Relaxed surfaces of Fe6Sn23 (Fm-3m)

Miller indices refer to the conventional cell with roughly a = 13.7 Å. A slab's termination, or an adsorbate's site, needn't be the most stable one. Unless it was free, the lattice is the bulk crystal's, which may come from another functional.

A (111) slab with H added as an adsorbate (12 Fe, 1 H and 46 Sn atoms, net moment 0.8 μB), relaxed in RPBE with the first 36 atoms held:
59
Lattice="9.8386 0 0 0 17.0236 0 0 0 20.4976" pbc="T T F"
Sn 2.346 1.321 6.091
Sn 7.493 1.321 6.091
Sn 4.919 5.771 6.114
Sn 2.573 9.833 6.091
Sn 7.265 9.833 6.091
Sn 0 14.283 6.114
Sn 1.611 4.714 6.184
Sn 8.228 4.714 6.184
Sn 0 7.532 6.178
Sn 3.308 13.226 6.184
Sn 6.53 13.226 6.184
Sn 4.919 16.043 6.178
Fe 0 2.709 6.947
Fe 4.919 11.221 6.947
Sn 4.919 2.799 7.018
Fe 2.542 7.121 6.953
Fe 7.296 7.121 6.953
Sn 0 11.31 7.018
Fe 2.377 15.633 6.953
Fe 7.462 15.633 6.953
Sn 4.919 8.482 7.752
Sn 0 16.994 7.752
Sn 3.277 0.003 8.996
Sn 6.562 0.003 8.996
Sn 1.642 2.788 9.002
Sn 8.196 2.788 9.002
Sn 0 5.651 8.999
Sn 3.295 5.651 8.999
Sn 6.544 5.651 8.999
Sn 1.642 8.515 8.996
Sn 8.196 8.515 8.996
Sn 3.277 11.3 9.002
Sn 6.562 11.3 9.002
Sn 1.625 14.163 8.999
Sn 4.919 14.163 8.999
Sn 8.214 14.163 8.999
Sn 4.919 2.823 10.243
Sn 0 11.334 10.209
Sn 4.919 8.505 10.935
Fe 2.546 4.178 11.048
Fe 7.292 4.178 11.048
Fe 2.354 12.678 11.046
Fe 7.484 12.678 11.046
Sn 0 17.013 10.97
Fe 4.919 0.069 11.06
Fe 0 8.591 11.081
Sn 0 3.759 11.806
Sn 1.607 6.582 11.777
Sn 8.232 6.582 11.777
Sn 4.919 12.274 11.775
Sn 3.309 15.082 11.809
Sn 6.53 15.082 11.81
Sn 2.569 1.46 11.898
Sn 7.27 1.46 11.898
Sn 4.919 5.535 11.877
Sn 2.343 9.977 11.911
Sn 7.496 9.976 11.911
Sn 0 14.036 11.894
H 0.001 9.335 12.458

A (111) slab with OH added as an adsorbate (12 Fe, 1 H, 1 O and 46 Sn atoms), relaxed in RPBE with the first 36 atoms held:
60
Lattice="9.8386 0 0 0 17.0236 0 0 0 20.4976" pbc="T T F"
Sn 2.346 1.321 6.091
Sn 7.493 1.321 6.091
Sn 4.919 5.771 6.114
Sn 2.573 9.833 6.091
Sn 7.265 9.833 6.091
Sn 0 14.283 6.114
Sn 1.611 4.714 6.184
Sn 8.228 4.714 6.184
Sn 0 7.532 6.178
Sn 3.308 13.226 6.184
Sn 6.53 13.226 6.184
Sn 4.919 16.043 6.178
Fe 0 2.709 6.947
Fe 4.919 11.221 6.947
Sn 4.919 2.799 7.018
Fe 2.542 7.121 6.953
Fe 7.296 7.121 6.953
Sn 0 11.31 7.018
Fe 2.377 15.633 6.953
Fe 7.462 15.633 6.953
Sn 4.919 8.482 7.752
Sn 0 16.994 7.752
Sn 3.277 0.003 8.996
Sn 6.562 0.003 8.996
Sn 1.642 2.788 9.002
Sn 8.196 2.788 9.002
Sn 0 5.651 8.999
Sn 3.295 5.651 8.999
Sn 6.544 5.651 8.999
Sn 1.642 8.515 8.996
Sn 8.196 8.515 8.996
Sn 3.277 11.3 9.002
Sn 6.562 11.3 9.002
Sn 1.625 14.163 8.999
Sn 4.919 14.163 8.999
Sn 8.214 14.163 8.999
Sn 4.919 2.809 10.075
Sn 0 11.364 10.299
Sn 0.025 0.227 10.847
Fe 4.923 0.105 11.049
Sn 4.918 8.427 10.97
Fe 2.581 4.18 11.052
Fe 7.256 4.179 11.055
Fe 9.838 8.575 11.068
Fe 2.388 12.715 11.057
Fe 7.45 12.715 11.056
Sn 0.001 3.559 11.741
Sn 1.601 6.539 11.795
Sn 8.239 6.538 11.796
Sn 4.919 12.33 11.795
Sn 9.836 14.207 11.804
Sn 3.268 15.198 11.788
Sn 6.568 15.192 11.788
Sn 4.918 5.425 11.931
Sn 2.378 9.945 11.882
Sn 7.458 9.944 11.881
Sn 3.194 1.789 12.423
Sn 6.627 1.799 12.435
O 4.902 2.224 13.876
H 4.895 3.108 14.287

A (111) slab with OH added as an adsorbate (12 Fe, 1 H, 1 O and 46 Sn atoms), relaxed in RPBE with the first 36 atoms held:
60
Lattice="9.8386 0 0 0 17.0236 0 0 0 20.4976" pbc="T T F"
Sn 2.346 1.321 6.091
Sn 7.493 1.321 6.091
Sn 4.919 5.771 6.114
Sn 2.573 9.833 6.091
Sn 7.265 9.833 6.091
Sn 0 14.283 6.114
Sn 1.611 4.714 6.184
Sn 8.228 4.714 6.184
Sn 0 7.532 6.178
Sn 3.308 13.226 6.184
Sn 6.53 13.226 6.184
Sn 4.919 16.043 6.178
Fe 0 2.709 6.947
Fe 4.919 11.221 6.947
Sn 4.919 2.799 7.018
Fe 2.542 7.121 6.953
Fe 7.296 7.121 6.953
Sn 0 11.31 7.018
Fe 2.377 15.633 6.953
Fe 7.462 15.633 6.953
Sn 4.919 8.482 7.752
Sn 0 16.994 7.752
Sn 3.277 0.003 8.996
Sn 6.562 0.003 8.996
Sn 1.642 2.788 9.002
Sn 8.196 2.788 9.002
Sn 0 5.651 8.999
Sn 3.295 5.651 8.999
Sn 6.544 5.651 8.999
Sn 1.642 8.515 8.996
Sn 8.196 8.515 8.996
Sn 3.277 11.3 9.002
Sn 6.562 11.3 9.002
Sn 1.625 14.163 8.999
Sn 4.919 14.163 8.999
Sn 8.214 14.163 8.999
Sn 4.925 2.82 10.166
Sn 9.833 11.341 10.24
Sn 9.803 0.013 10.946
Fe 4.926 0.082 11.047
Fe 7.271 4.157 11.026
Sn 4.947 8.461 10.976
Fe 9.822 8.622 11.043
Fe 7.463 12.699 11.044
Fe 2.568 4.169 11.117
Fe 2.37 12.687 11.052
Sn 9.801 3.751 11.791
Sn 1.594 6.633 11.777
Sn 8.211 6.596 11.775
Sn 4.923 12.27 11.81
Sn 3.31 15.088 11.797
Sn 6.524 15.103 11.805
Sn 2.594 1.363 11.921
Sn 7.22 1.485 11.937
Sn 2.366 9.959 11.887
Sn 7.486 9.99 11.901
Sn 9.824 14.07 11.854
Sn 4.986 5.426 12.044
O 3.509 3.887 13.009
H 2.941 4.285 13.694

A (111) slab (12 Fe and 46 Sn atoms), relaxed in RPBE with the first 36 atoms held:
58
Lattice="9.8386 0 0 0 17.0236 0 0 0 20.4976" pbc="T T F"
Sn 2.346 1.321 6.091
Sn 7.493 1.321 6.091
Sn 4.919 5.771 6.114
Sn 2.573 9.833 6.091
Sn 7.265 9.833 6.091
Sn 0 14.283 6.114
Sn 1.611 4.714 6.184
Sn 8.228 4.714 6.184
Sn 0 7.532 6.178
Sn 3.308 13.226 6.184
Sn 6.53 13.226 6.184
Sn 4.919 16.043 6.178
Fe 0 2.709 6.947
Fe 4.919 11.221 6.947
Sn 4.919 2.799 7.018
Fe 2.542 7.121 6.953
Fe 7.296 7.121 6.953
Sn 0 11.31 7.018
Fe 2.377 15.633 6.953
Fe 7.462 15.633 6.953
Sn 4.919 8.482 7.752
Sn 0 16.994 7.752
Sn 3.277 0.003 8.996
Sn 6.562 0.003 8.996
Sn 1.642 2.788 9.002
Sn 8.196 2.788 9.002
Sn 0 5.651 8.999
Sn 3.295 5.651 8.999
Sn 6.544 5.651 8.999
Sn 1.642 8.515 8.996
Sn 8.196 8.515 8.996
Sn 3.277 11.3 9.002
Sn 6.562 11.3 9.002
Sn 1.625 14.163 8.999
Sn 4.919 14.163 8.999
Sn 8.214 14.163 8.999
Sn 4.921 2.824 10.244
Sn 0 11.334 10.241
Sn 0.001 0.011 10.981
Fe 2.548 4.179 11.045
Fe 7.292 4.184 11.05
Sn 4.924 8.517 10.981
Fe 2.374 12.69 11.047
Fe 7.468 12.693 11.049
Fe 4.921 0.082 11.06
Fe 0.001 8.589 11.059
Sn 0.002 3.761 11.806
Sn 1.609 6.582 11.81
Sn 8.231 6.584 11.802
Sn 4.921 12.277 11.807
Sn 3.314 15.098 11.808
Sn 6.529 15.098 11.802
Sn 2.581 1.464 11.909
Sn 7.269 1.468 11.905
Sn 4.919 5.543 11.873
Sn 2.34 9.971 11.906
Sn 7.495 9.979 11.906
Sn 0.006 14.056 11.868
